Relaxed point defects in BaIr2Al2O7 (P63/m)

Each is one defect in a periodic cell, named by the atoms that it adds and removes. Nearby atoms may have rearranged, and its site needn't be the most stable one. Unless it was free, the lattice is the bulk crystal's, which may come from another functional.

One Ba vacancy (Al16Ba7Ir16O56, charge -2), loosely relaxed in r2SCAN:
95
Lattice="10.4184 0 0 5.2092 9.0226 0 0 0 13.3214" pbc="T T T"
Ir 2.612 1.507 0.028
Ir 7.82 1.495 0.029
Ir 5.212 6.011 0.027
Ir 10.414 6.015 0.028
O 4.376 1.514 1.131
O 9.571 1.502 1.089
O 6.927 3.011 1.129
O 12.152 3.024 1.088
O 4.302 4.484 1.099
O 9.541 4.497 1.089
O 6.992 5.994 1.097
O 12.172 6.031 1.129
O 9.528 7.541 1.132
O 14.759 7.565 1.097
O 6.953 9.002 1.13
O 12.148 8.989 1.132
Al 5.21 0 1.586
Al 10.432 0.053 1.61
Al 7.856 4.474 1.61
Al 12.973 4.495 1.61
O 5.21 0.001 3.328
Ba 5.194 3.066 3.331
O 2.771 4.616 3.33
O 7.644 4.603 3.329
Ba 7.773 7.476 3.331
Ba 13.083 7.505 3.331
O 5.217 8.828 3.329
Al 10.432 0.052 5.048
Al 7.854 4.475 5.048
Al 12.973 4.496 5.049
Al 5.21 0 5.07
O 4.376 1.514 5.525
O 6.927 3.011 5.528
O 12.172 6.031 5.53
O 9.528 7.541 5.525
O 6.954 9.002 5.528
O 12.147 8.989 5.524
O 9.572 1.501 5.572
O 12.152 3.025 5.572
O 4.303 4.484 5.56
O 9.54 4.496 5.57
O 6.991 5.995 5.56
O 14.759 7.565 5.56
Ir 2.613 1.507 6.63
Ir 7.819 1.493 6.628
Ir 5.211 6.013 6.63
Ir 10.413 6.014 6.629
Ir 5.208 3.01 6.699
Ir 10.421 3.01 6.671
Ir 7.817 7.516 6.698
Ir 13.029 7.523 6.699
O 3.487 0.015 7.806
O 8.684 0.021 7.822
O 0.9 1.484 7.806
O 6.088 1.487 7.805
O 3.458 2.995 7.82
O 8.652 2.99 7.805
O 6.08 4.534 7.811
O 11.293 4.547 7.807
O 3.495 6.005 7.811
O 8.703 6.005 7.82
O 6.061 7.505 7.81
O 11.271 7.519 7.806
Al 0.005 0.002 8.231
Al 5.213 -0.001 8.24
Al 2.605 4.511 8.231
Al 7.819 4.507 8.231
O 5.213 0.001 9.989
Ba 2.602 1.497 9.988
Ba 7.815 1.51 9.988
O 2.611 4.515 9.99
O 7.813 4.509 9.989
Ba 5.213 6.014 9.988
Ba 10.43 6.011 9.988
O 5.216 9.016 9.989
Al 0.005 0.002 11.747
Al 5.213 -0.001 11.738
Al 2.606 4.511 11.747
Al 7.818 4.508 11.747
O 3.487 0.015 12.172
O 8.685 0.021 12.158
O 0.899 1.484 12.174
O 6.088 1.487 12.174
O 3.457 2.995 12.159
O 8.652 2.992 12.175
O 6.08 4.534 12.166
O 11.295 4.547 12.174
O 3.496 6.006 12.168
O 8.703 6.005 12.159
O 6.061 7.505 12.169
O 11.27 7.519 12.172
Ir 5.208 3.013 13.28
Ir 10.422 3.009 13.311
Ir 7.817 7.516 13.28
Ir 13.029 7.523 13.281

One Ba vacancy (Al16Ba7Ir16O56, charge -1, atomic moments summing to 1 μB), loosely relaxed in r2SCAN:
95
Lattice="10.4184 0 0 5.2092 9.0226 0 0 0 13.3214" pbc="T T T"
Ir 2.61 1.507 0.034
Ir 7.824 1.499 0.031
Ir 10.419 3.007 -0.001
Ir 5.211 6.012 0.029
Ir 10.417 6.015 0.032
O 4.375 1.515 1.129
O 9.572 1.507 1.098
O 6.929 3.016 1.123
O 12.141 3.021 1.086
O 4.301 4.481 1.088
O 9.546 4.497 1.084
O 6.993 5.996 1.094
O 12.172 6.03 1.134
O 9.531 7.543 1.124
O 14.753 7.567 1.086
O 6.952 9.003 1.129
O 12.149 8.995 1.122
Al 5.212 0.002 1.586
Al 10.431 0.049 1.612
Al 7.856 4.478 1.611
Al 12.973 4.493 1.612
Ba 5.2 3.064 3.328
O 2.778 4.603 3.328
O 7.652 4.606 3.328
Ba 7.778 7.479 3.328
Ba 13.08 7.509 3.327
O 5.212 8.814 3.328
O 10.427 9.021 3.328
Al 10.431 0.048 5.043
Al 7.856 4.478 5.045
Al 12.974 4.493 5.044
Al 5.212 0.001 5.07
O 4.375 1.515 5.527
O 6.928 3.017 5.533
O 12.173 6.03 5.521
O 9.531 7.543 5.534
O 6.951 9.003 5.528
O 12.149 8.996 5.537
O 9.573 1.507 5.558
O 12.139 3.022 5.572
O 4.301 4.481 5.57
O 9.546 4.497 5.575
O 6.993 5.997 5.563
O 14.752 7.566 5.572
Ir 2.609 1.508 6.623
Ir 7.827 1.502 6.626
Ir 5.211 6.012 6.628
Ir 10.419 6.014 6.625
Ir 5.209 3.009 6.701
Ir 10.417 3.006 6.658
Ir 7.816 7.519 6.7
Ir 13.023 7.52 6.701
O 3.488 0.023 7.798
O 8.681 0.02 7.814
O 0.891 1.485 7.789
O 6.099 1.484 7.797
O 3.457 2.988 7.823
O 8.664 2.997 7.808
O 6.083 4.533 7.803
O 11.291 4.533 7.791
O 3.495 6 7.803
O 8.712 6.009 7.813
O 6.059 7.503 7.811
O 11.264 7.516 7.808
Al 0.001 -0.001 8.232
Al 5.213 0.003 8.241
Al 2.605 4.506 8.233
Al 7.821 4.514 8.233
O 0.005 0.004 9.99
O 5.209 0.007 9.99
Ba 2.599 1.49 9.992
Ba 7.813 1.509 9.991
O 7.812 4.517 9.99
O 13.016 4.517 9.99
Ba 5.211 6.01 9.992
Ba 10.431 6.013 9.992
Al 0.002 -0.001 11.747
Al 5.213 0.002 11.738
Al 2.605 4.506 11.747
Al 7.821 4.513 11.747
O 3.488 0.023 12.182
O 8.682 0.02 12.165
O 0.891 1.484 12.191
O 6.098 1.485 12.182
O 3.457 2.989 12.158
O 8.663 2.997 12.175
O 6.083 4.533 12.176
O 11.292 4.534 12.189
O 3.494 6 12.177
O 8.711 6.008 12.166
O 6.06 7.503 12.169
O 11.265 7.517 12.173
Ir 5.21 3.009 13.279
Ir 7.817 7.519 13.28
Ir 13.025 7.521 13.279

One Al vacancy (Al15Ba8Ir16O56, charge -3), loosely relaxed in r2SCAN:
95
Lattice="10.4184 0 0 5.2092 9.0226 0 0 0 13.3214" pbc="T T T"
Ir 2.609 1.508 0.027
Ir 7.802 1.498 0.026
Ir 5.214 6.003 0.027
Ir 10.42 6.008 0.073
O 9.589 1.45 0.987
O 14.786 7.573 0.99
O 6.882 9.012 0.992
O 4.403 1.512 1.116
O 12.138 3.026 1.128
O 6.906 3.051 1.116
O 4.319 4.449 1.117
O 6.973 6.016 1.129
O 12.143 8.992 1.128
O 9.534 4.492 1.184
O 12.176 6.008 1.184
O 9.545 7.534 1.183
Al 2.601 4.503 1.59
Al 7.809 4.514 1.591
Al 10.424 9.019 1.59
Ba 10.422 2.661 3.213
Ba 7.515 7.685 3.213
Ba 13.319 7.691 3.213
O 5.221 0.112 3.326
Ba 5.208 3.004 3.336
O 2.697 4.44 3.327
O 7.707 4.46 3.327
O 5.207 9.02 3.467
Al 7.822 4.523 5.059
Al 13.003 4.508 5.058
Al 10.427 9.002 5.058
Al 5.208 9.019 5.167
O 12.13 3.014 5.512
O 9.555 4.476 5.462
O 6.968 6.028 5.512
O 12.179 6.033 5.463
O 9.521 7.524 5.462
O 12.157 8.991 5.511
O 4.402 1.492 5.571
O 9.551 1.513 5.582
O 6.924 3.058 5.571
O 4.303 4.459 5.57
O 14.749 7.508 5.581
O 6.956 9.012 5.58
Ir 2.617 1.512 6.648
Ir 7.795 1.501 6.649
Ir 5.215 5.99 6.648
Ir 10.418 6.009 6.565
Ir 10.413 3.024 6.671
Ir 7.833 7.513 6.671
Ir 13.011 7.503 6.671
Ir 5.21 3.005 6.753
O 8.673 0.002 7.741
O 0.879 1.507 7.739
O 11.325 4.556 7.749
O 8.705 5.956 7.748
O 6.077 7.501 7.738
O 11.227 7.522 7.747
O 3.471 0.024 7.808
O 8.66 2.986 7.807
O 3.498 6.001 7.806
O 6.107 1.491 7.857
O 3.45 2.981 7.856
O 6.073 4.538 7.857
Al 5.211 9.019 8.155
Al 5.202 0.012 8.26
Al 2.625 4.506 8.259
Al 7.806 4.491 8.26
O 5.212 9.018 9.856
O 7.921 4.555 9.992
O 12.932 4.574 9.991
Ba 10.421 6.01 9.984
O 10.407 8.902 9.991
Ba 2.314 1.327 10.103
Ba 8.109 1.332 10.103
Ba 5.206 6.348 10.104
Al 2.609 4.512 11.727
Al 7.819 4.502 11.728
Al 10.413 9.018 11.728
O 6.084 1.48 12.134
O 3.452 3.007 12.135
O 6.094 4.524 12.136
O 3.485 0.022 12.189
O 8.655 2.999 12.189
O 11.31 4.566 12.2
O 3.49 5.989 12.189
O 8.722 5.964 12.204
O 11.225 7.503 12.203
O 8.752 0.004 12.331
O 0.84 1.439 12.332
O 6.037 7.569 12.332
Ir 5.209 3.005 13.243
Ir 10.412 3.016 13.294
Ir 7.825 7.521 13.294
Ir 13.021 7.503 13.293
Al 5.21 9.018 13.316

One Ir vacancy (Al16Ba8Ir15O56, charge -3), loosely relaxed in r2SCAN:
95
Lattice="10.4184 0 0 5.2092 9.0226 0 0 0 13.3214" pbc="T T T"
Ir 5.211 6.011 0.005
Ir 2.549 1.538 0.054
Ir 7.879 1.53 0.056
Ir 10.413 5.944 0.054
O 4.386 1.52 1.149
O 6.939 3.05 1.117
O 4.378 4.501 1.128
O 6.938 6.05 1.125
O 12.2 6.001 1.115
O 9.518 7.548 1.148
O 14.736 7.491 1.124
O 6.913 8.991 1.118
O 12.146 8.976 1.149
O 9.416 1.369 1.381
O 1.925 2.956 1.378
O 9.501 4.7 1.38
Al 5.209 0 1.567
Al 2.646 4.503 1.587
Al 7.801 4.549 1.588
Al 15.602 8.991 1.588
Ba 10.418 3.007 3.066
Ba 5.19 3.019 3.282
O 7.607 4.518 3.346
O 2.713 4.687 3.345
Ba 7.816 7.492 3.28
Ba 13.047 7.534 3.28
O 5.308 8.836 3.345
O 10.419 9.022 3.329
Al 7.795 4.498 5.066
Al 13.023 4.533 5.066
Al 5.229 9.011 5.066
Al 10.419 9.022 5.067
O 4.369 1.509 5.522
O 9.579 1.5 5.487
O 6.924 3.01 5.534
O 12.147 3.031 5.487
O 9.534 4.488 5.486
O 12.172 6.033 5.534
O 9.535 7.536 5.523
O 6.954 8.999 5.533
O 12.147 8.996 5.521
O 4.332 4.478 5.551
O 6.98 6.022 5.553
O 14.739 7.541 5.552
Ir 2.603 1.509 6.618
Ir 7.824 1.498 6.618
Ir 10.421 3.008 6.646
Ir 5.21 6.012 6.633
Ir 10.414 6.005 6.619
Ir 5.212 3 6.695
Ir 7.821 7.525 6.695
Ir 13.018 7.523 6.695
O 3.484 0.038 7.792
O 8.695 0.025 7.774
O 0.877 1.487 7.781
O 6.109 1.476 7.791
O 3.447 3.001 7.773
O 8.666 3.006 7.78
O 6.086 4.527 7.79
O 11.3 4.525 7.782
O 3.486 6.001 7.79
O 8.701 5.992 7.773
O 6.061 7.512 7.789
O 11.25 7.504 7.791
Al 2.612 4.505 8.238
Al 7.818 4.515 8.238
Al 5.207 9.02 8.238
Al 10.421 9.021 8.257
O 2.691 4.478 9.972
O 7.801 4.596 9.972
Ba 5.212 6.012 10.012
O 10.422 9.021 9.995
O 15.563 8.963 9.971
Ba 2.591 1.53 10.066
Ba 7.849 1.501 10.065
Ba 10.402 5.986 10.064
Al 0.034 0.009 11.742
Al 7.811 4.478 11.742
Al 13.001 4.532 11.742
Al 10.422 9.021 11.755
O 0.995 1.382 12.075
O 8.521 2.959 12.076
O 11.331 4.678 12.074
O 3.481 0.036 12.17
O 8.726 0.021 12.219
O 6.109 1.481 12.17
O 3.435 3.031 12.222
O 6.063 4.541 12.151
O 3.51 6.016 12.15
O 8.681 5.97 12.22
O 6.062 7.484 12.15
O 11.254 7.501 12.169
Ir 5.219 3.01 13.276
Ir 7.812 7.527 13.275
Ir 13.022 7.514 13.275

One Ir vacancy (Al16Ba8Ir15O56, charge -2, atomic moments summing to 0.9 μB), loosely relaxed in r2SCAN:
95
Lattice="10.4184 0 0 5.2092 9.0226 0 0 0 13.3214" pbc="T T T"
Ir 5.212 6.012 0.006
Ir 2.552 1.54 0.055
Ir 7.879 1.53 0.058
Ir 10.416 5.946 0.057
O 6.942 3.052 1.105
O 4.377 4.495 1.119
O 12.202 5.995 1.112
O 6.943 6.058 1.122
O 9.521 7.547 1.132
O 14.726 7.496 1.117
O 6.911 8.993 1.102
O 12.143 8.989 1.131
O 4.378 1.521 1.152
O 9.413 1.384 1.347
O 9.513 4.69 1.348
O 1.919 2.943 1.361
Al 5.207 0.002 1.575
Al 2.646 4.493 1.589
Al 7.808 4.555 1.588
Al 15.596 8.995 1.584
Ba 10.424 3.013 3.105
Ba 5.191 3.025 3.306
O 7.63 4.517 3.341
O 2.705 4.671 3.343
Ba 7.811 7.498 3.309
Ba 13.042 7.522 3.303
O 5.298 8.86 3.337
O 10.421 9.016 3.329
Al 7.8 4.499 5.069
Al 13.021 4.529 5.07
Al 5.226 9.015 5.066
Al 10.419 9.021 5.071
O 4.371 1.511 5.522
O 9.577 1.505 5.482
O 6.924 3.013 5.533
O 12.144 3.027 5.485
O 9.54 4.489 5.484
O 12.173 6.032 5.534
O 9.531 7.538 5.524
O 14.74 7.541 5.549
O 6.951 8.997 5.532
O 12.148 8.994 5.52
O 4.331 4.48 5.551
O 6.98 6.021 5.551
Ir 2.604 1.509 6.615
Ir 7.824 1.499 6.613
Ir 10.42 3.008 6.648
Ir 5.211 6.012 6.635
Ir 10.413 6.006 6.616
Ir 5.212 3.003 6.698
Ir 7.819 7.524 6.698
Ir 13.019 7.522 6.697
O 3.482 0.04 7.793
O 8.696 0.026 7.774
O 0.879 1.487 7.778
O 6.11 1.477 7.79
O 3.446 3.001 7.774
O 8.664 3.006 7.778
O 6.085 4.529 7.797
O 11.3 4.526 7.778
O 3.487 6.002 7.794
O 8.7 5.992 7.776
O 6.06 7.511 7.797
O 11.25 7.505 7.791
Al 5.211 0 8.25
Al 2.611 4.506 8.237
Al 7.818 4.513 8.239
Al 5.208 9.021 8.238
O 5.211 0.007 9.993
Ba 2.591 1.534 10.032
Ba 7.847 1.496 10.023
O 2.671 4.477 9.976
O 7.817 4.574 9.98
Ba 5.209 6.009 10.002
Ba 10.408 5.984 10.028
O 15.565 8.986 9.978
Al 0.039 0.015 11.742
Al 7.816 4.466 11.745
Al 12.991 4.534 11.742
Al 10.424 9.018 11.748
O 1.009 1.389 12.099
O 8.519 2.933 12.098
O 11.316 4.689 12.091
O 3.486 0.045 12.189
O 8.723 0.027 12.232
O 6.124 1.468 12.193
O 3.429 3.029 12.225
O 6.067 4.534 12.161
O 3.506 6.014 12.16
O 8.69 5.962 12.234
O 6.064 7.488 12.155
O 11.248 7.492 12.167
Ir 5.217 3.006 13.277
Ir 7.814 7.527 13.273
Ir 13.017 7.511 13.276

One interstitial O atom (Al16Ba8Ir16O57, charge -2), loosely relaxed in r2SCAN:
97
Lattice="10.4184 0 0 5.2092 9.0226 0 0 0 13.3214" pbc="T T T"
Ir 2.593 1.498 0.032
Ir 7.772 1.48 -0.001
Ir 5.207 6.008 0.007
Ir 10.417 6.025 0.052
O 12.038 8.955 0.958
O 9.531 1.52 1.114
O 4.375 1.556 1.063
O 6.921 3.029 1.074
O 12.126 3.03 1.121
O 4.326 4.479 1.103
O 6.977 5.98 1.089
O 12.189 6.022 1.127
O 14.717 7.538 1.096
O 6.867 8.999 1.09
O 9.555 4.482 1.157
O 9.546 7.524 1.178
Al 10.365 0.011 1.557
Al 2.605 4.51 1.574
Al 7.817 4.482 1.57
Al 5.082 0.074 1.892
O 10.337 0.01 3.321
O 3.908 0.187 3.321
O 6.195 0.456 3.325
Ba 5.202 2.969 3.322
Ba 10.436 2.98 3.322
O 7.79 4.44 3.319
O 12.998 4.487 3.318
Ba 7.543 7.417 3.323
Ba 13.034 7.578 3.322
Al 5.08 0.075 4.753
Al 10.366 0.011 5.084
Al 2.604 4.51 5.063
Al 7.815 4.482 5.068
O 9.528 1.516 5.531
O 12.125 3.03 5.518
O 4.326 4.48 5.533
O 9.554 4.482 5.481
O 6.976 5.98 5.55
O 12.189 6.021 5.515
O 9.544 7.523 5.462
O 14.713 7.54 5.547
O 4.37 1.562 5.576
O 6.922 3.03 5.57
O 6.866 8.998 5.553
O 12.017 8.957 5.704
Ir 2.593 1.5 6.608
Ir 7.767 1.48 6.648
Ir 5.206 6.008 6.631
Ir 10.413 6.023 6.588
Ir 5.204 3.014 6.723
Ir 10.404 3.012 6.68
Ir 7.822 7.522 6.654
Ir 12.988 7.507 6.727
O 3.465 0.023 7.777
O 8.665 0.008 7.841
O 0.858 1.485 7.792
O 3.431 2.981 7.803
O 8.657 3.018 7.79
O 11.29 4.534 7.778
O 6.09 4.561 7.827
O 3.508 5.963 7.808
O 8.708 6.009 7.767
O 6.063 7.504 7.792
O 11.242 7.466 7.837
O 6.085 1.513 7.863
Al 2.595 4.496 8.23
Al 7.824 4.53 8.227
Al 10.414 9.011 8.196
Al 15.619 9.011 8.229
Ba 2.611 1.465 9.979
Ba 7.811 1.52 9.984
O 7.847 4.547 9.98
O 12.995 4.494 9.978
Ba 5.204 6.017 9.979
Ba 10.412 6.011 9.981
O 5.238 8.998 9.98
O 10.379 8.995 9.981
Al 2.597 4.494 11.727
Al 7.824 4.532 11.732
Al 5.205 9.011 11.731
Al 10.412 9.012 11.763
O 8.672 0.009 12.129
O 6.088 1.506 12.107
O 6.09 4.561 12.133
O 3.509 5.962 12.149
O 11.243 7.471 12.131
O 3.463 0.022 12.184
O 0.861 1.486 12.169
O 3.434 2.979 12.156
O 8.655 3.02 12.174
O 11.292 4.533 12.183
O 8.708 6.01 12.196
O 6.066 7.504 12.168
Ir 5.207 3.012 13.238
Ir 12.992 7.506 13.239
Ir 10.405 3.011 13.282
Ir 7.821 7.524 13.308

One interstitial Ba atom (Al16Ba9Ir16O56, charge +2), loosely relaxed in r2SCAN:
97
Lattice="10.4184 0 0 5.2092 9.0226 0 0 0 13.3214" pbc="T T T"
Ir 2.614 1.485 0.009
Ir 7.828 1.482 0.019
Ir 5.212 5.998 0.021
Ir 10.433 6 0.018
O 9.587 1.482 1.12
O 6.944 3.012 1.113
O 4.331 4.475 1.123
O 9.549 4.474 1.115
O 6.98 6.002 1.116
O 9.556 7.528 1.121
O 4.364 1.523 1.171
O 12.129 2.985 1.17
O 12.177 6.01 1.159
O 4.338 7.506 1.162
O 6.977 8.978 1.171
O 12.172 8.993 1.158
Al 7.824 4.496 1.501
Al 2.601 4.502 1.559
Al 5.218 8.993 1.559
Al 10.441 9.014 1.557
O 5.083 0.028 3.317
O 0.117 0.091 3.318
Ba 2.612 1.481 3.316
Ba 10.119 3.066 3.317
Ba 5.441 3.226 3.318
O 2.647 4.348 3.318
O 7.825 4.497 3.322
Ba 7.917 7.205 3.317
Ba 13.031 7.508 3.319
Al 2.601 4.501 5.078
Al 7.825 4.492 5.142
Al 5.219 8.994 5.077
Al 10.441 9.016 5.076
O 4.364 1.525 5.462
O 9.586 1.482 5.519
O 6.943 3.009 5.527
O 12.128 2.983 5.465
O 4.33 4.476 5.515
O 9.55 4.473 5.525
O 6.982 5.999 5.527
O 12.176 6.01 5.48
O 4.339 7.507 5.479
O 9.556 7.53 5.517
O 6.979 8.976 5.463
O 12.168 8.993 5.481
Ir 2.614 1.486 6.625
Ir 7.826 1.48 6.621
Ir 5.213 5.997 6.619
Ir 10.433 6.002 6.619
Ir 5.211 3 6.686
Ir 10.427 2.984 6.688
Ir 7.835 7.507 6.686
Ir 13.034 7.505 6.661
O 3.498 0.02 7.763
O 0.903 1.458 7.764
O 6.101 1.472 7.767
O 3.444 2.984 7.763
O 8.672 2.983 7.779
O 6.089 4.517 7.779
O 11.307 4.517 7.768
O 3.494 5.989 7.766
O 8.711 5.988 7.779
O 6.066 7.498 7.765
O 11.283 7.498 7.765
O 13.907 9.021 7.768
Al 2.614 4.503 8.231
Al 7.824 4.497 8.238
Al 5.216 8.999 8.231
Al 10.438 9.005 8.23
Ba 2.616 1.486 9.981
Ba 7.824 1.482 9.983
O 2.628 4.49 9.978
O 7.823 4.498 9.979
Ba 5.217 6.002 9.984
Ba 10.434 5.999 9.983
O 5.221 9.014 9.978
O 10.421 8.997 9.977
Al 2.614 4.502 11.725
Al 7.825 4.496 11.72
Al 5.217 9 11.726
Al 10.438 9.005 11.724
O 3.498 0.019 12.194
O 0.902 1.461 12.193
O 6.101 1.47 12.193
O 3.447 2.984 12.195
O 8.672 2.983 12.179
O 6.091 4.519 12.182
O 11.308 4.517 12.191
O 3.494 5.986 12.194
O 8.71 5.986 12.183
O 6.065 7.5 12.196
O 11.283 7.5 12.196
O 13.91 9.022 12.194
Ir 5.214 3.001 13.274
Ir 10.426 2.984 13.273
Ir 7.835 7.507 13.274
Ir 13.037 7.503 13.3

One interstitial Al atom (Al17Ba8Ir16O56, charge +1), loosely relaxed in r2SCAN:
97
Lattice="10.4184 0 0 5.2092 9.0226 0 0 0 13.3214" pbc="T T T"
Ir 7.808 1.509 0.04
Ir 5.219 6.013 0.041
Ir 10.414 6.002 0.04
O 9.568 1.517 1.138
O 6.898 3.026 1.147
O 4.343 4.489 1.141
O 9.55 4.459 1.147
O 6.988 6.043 1.148
O 12.178 6.033 1.108
O 9.53 7.524 1.137
O 14.735 7.53 1.108
O 12.156 8.995 1.112
O 1.715 0.077 1.168
O 4.285 1.445 1.168
O 1.815 2.989 1.166
Al 7.81 4.509 1.588
Al 13.047 4.571 1.604
Al 10.455 8.969 1.604
Al 15.564 9.016 1.604
Al 2.605 1.504 2.329
O 13.006 4.599 3.34
O 10.492 8.981 3.34
O 15.555 8.971 3.34
Ba 5.298 3.065 3.414
Ba 10.325 3.064 3.414
O 7.807 4.504 3.352
Ba 7.823 7.411 3.416
Ba 13.026 7.52 3.378
Al 5.213 0.001 5.093
Al 7.81 4.509 5.122
Al 13.016 4.514 5.092
Al 5.209 9.018 5.091
O 4.391 1.52 5.541
O 9.579 1.51 5.542
O 12.116 3.041 5.54
O 4.329 4.483 5.54
O 9.532 7.539 5.544
O 6.935 8.97 5.538
O 6.937 3.026 5.557
O 9.532 4.494 5.557
O 6.969 6.011 5.556
O 12.177 6.023 5.556
O 14.742 7.535 5.555
O 12.148 8.998 5.552
Ir 2.604 1.501 6.595
Ir 7.816 1.499 6.647
Ir 5.205 6.01 6.646
Ir 10.418 6.016 6.648
Ir 5.214 3.011 6.716
Ir 10.414 3.012 6.715
Ir 7.813 7.516 6.716
Ir 13.024 7.521 6.714
O 3.494 0.033 7.774
O 8.681 0.025 7.811
O 0.887 1.47 7.773
O 6.104 1.495 7.811
O 3.432 3.007 7.773
O 8.655 2.998 7.821
O 6.085 4.538 7.822
O 11.281 4.538 7.813
O 3.496 6.006 7.809
O 8.701 5.997 7.823
O 6.056 7.497 7.81
O 11.267 7.502 7.811
Al 13.018 4.523 8.227
Al 5.204 9.011 8.227
Al 10.432 9.021 8.227
Al 7.814 4.51 8.266
Ba 2.605 1.503 9.878
O 5.223 0 9.977
Ba 7.815 1.504 9.984
O 7.814 4.508 10.021
O 13.019 4.522 9.977
Ba 5.21 6.011 9.983
Ba 10.417 6.012 9.984
O 5.207 9.01 9.977
Al 13.026 4.521 11.714
Al 10.426 9.016 11.714
Al 15.62 9.018 11.714
Al 7.814 4.51 11.762
O 11.295 1.52 12.111
O 3.483 2.991 12.111
O 8.664 9.021 12.11
O 8.693 0.047 12.192
O 6.076 1.48 12.205
O 8.681 3.013 12.227
O 6.085 4.507 12.227
O 11.308 4.522 12.203
O 3.507 5.984 12.195
O 8.675 6.01 12.226
O 6.056 7.529 12.205
O 11.24 7.503 12.196
Ir 2.604 1.503 13.156
Ir 5.193 3.008 13.288
Ir 10.427 2.995 13.288
Ir 7.82 7.533 13.288
Ir 13.023 7.522 13.271

O in place of one Ba atom (Al16Ba7Ir16O57, charge -2), loosely relaxed in r2SCAN:
96
Lattice="10.4184 0 0 5.2092 9.0226 0 0 0 13.3214" pbc="T T T"
Ir 5.346 6.006 0.039
Ir 2.626 1.535 0.099
O 9.503 4.455 0.787
O 9.579 1.456 1.022
O 9.534 7.562 1.026
O 4.426 1.527 1.137
O 7.041 2.988 1.12
O 4.661 4.489 1.052
O 7.121 5.965 1.092
O 12.053 6.031 1.13
O 4.387 7.524 1.083
O 6.981 8.975 1.142
O 12.163 8.975 1.106
O 12.016 3.02 1.171
Al 0.035 0.02 1.613
Al 10.441 9.008 1.579
Al 7.977 4.437 1.701
Al 11.809 4.505 2.204
O 10.357 4.854 3.044
Ba 5.05 3.154 3.281
O 2.736 4.596 3.343
Ba 7.887 7.382 3.341
Ba 13.078 7.408 3.304
O 5.214 8.805 3.323
O 10.403 8.955 3.315
O 7.483 4.558 3.351
Al 0.016 0.025 5.036
Al 7.848 4.429 5.037
Al 12.92 4.482 5.064
Al 10.431 9.005 5.056
O 4.371 1.49 5.514
O 6.911 2.973 5.538
O 6.957 8.973 5.524
O 12.157 8.961 5.516
O 9.572 1.481 5.575
O 12.119 2.988 5.562
O 4.263 4.465 5.592
O 6.998 5.963 5.581
O 12.151 6.015 5.574
O 9.543 7.537 5.579
O 14.758 7.544 5.575
O 9.495 4.464 5.697
Ir 2.608 1.487 6.618
Ir 7.814 1.47 6.626
Ir 5.21 5.988 6.642
Ir 5.197 2.981 6.696
Ir 10.417 2.974 6.693
Ir 10.407 5.995 6.667
Ir 7.814 7.491 6.712
Ir 13.029 7.499 6.706
O 3.464 0.011 7.803
O 0.912 1.446 7.794
O 6.078 1.451 7.8
O 8.656 2.948 7.818
O 3.446 2.972 7.829
O 6.075 4.5 7.809
O 11.316 4.509 7.831
O 3.501 5.997 7.84
O 6.06 7.473 7.827
O 11.277 7.506 7.823
O 13.906 9.019 7.808
O 8.697 6.003 7.858
Al 7.823 4.479 8.209
Al 5.219 8.998 8.22
Al 10.396 8.996 8.231
Al 2.629 4.495 8.273
Ba 7.812 1.462 9.949
O 10.417 0.036 9.971
Ba 2.612 1.496 9.998
O 2.678 4.498 10.041
O 7.818 4.455 9.96
Ba 5.25 5.972 9.994
Ba 10.46 5.993 9.969
O 10.34 8.971 9.979
Al 7.887 4.478 11.712
Al 5.212 9.016 11.718
Al 10.408 8.999 11.721
Al 2.662 4.501 11.83
O 8.696 6.046 12.032
O 6.106 1.432 12.109
O 8.688 2.913 12.057
O 11.318 4.515 12.144
O 6.083 7.53 12.089
O 3.479 0.076 12.216
O 0.945 1.424 12.191
O 3.524 2.995 12.244
O 6.174 4.514 12.181
O 3.595 5.972 12.239
O 11.307 7.527 12.15
O 13.9 8.979 12.157
Ir 10.433 2.949 13.226
Ir 7.817 7.516 13.234
Ir 7.828 1.462 13.299
Ir 5.327 2.996 13.297
Ir 10.408 6.028 13.252
Ir 13.047 7.467 13.3
